Relaxed crystal structures

ZnMn2(PO4)2·H2O (P21/c), relaxed in r2SCAN+U:
{"group": "P2_1/c", "cell": {"a": 8.186, "b": 10.179, "c": 9.426, "beta": 118.09}, "sites": [["Zn", "4e", 0.0658, 0.1192, 0.4384], ["Mn", "4e", 0.2607, 0.6158, 0.781], ["Mn", "4e", 0.4198, 0.6402, 0.5335], ["H", "4e", 0.197, 0.0965, 0.8229], ["H", "4e", 0.2685, 0.13, 0.0016], ["P", "4e", 0.023, 0.1773, 0.1353], ["P", "4e", 0.3756, 0.5846, 0.1726], ["O", "4e", 0.0277, 0.7214, 0.7706], ["O", "4e", 0.1129, 0.063, 0.2583], ["O", "4e", 0.1502, 0.6322, 0.5167], ["O", "4e", 0.1643, 0.2337, 0.0869], ["O", "4e", 0.172, 0.5327, 0.0934], ["O", "4e", 0.305, 0.0853, 0.9276], ["O", "4e", 0.3925, 0.6852, 0.3002], ["O", "4e", 0.4116, 0.65, 0.0427], ["O", "4e", 0.4915, 0.5316, 0.7524]]}
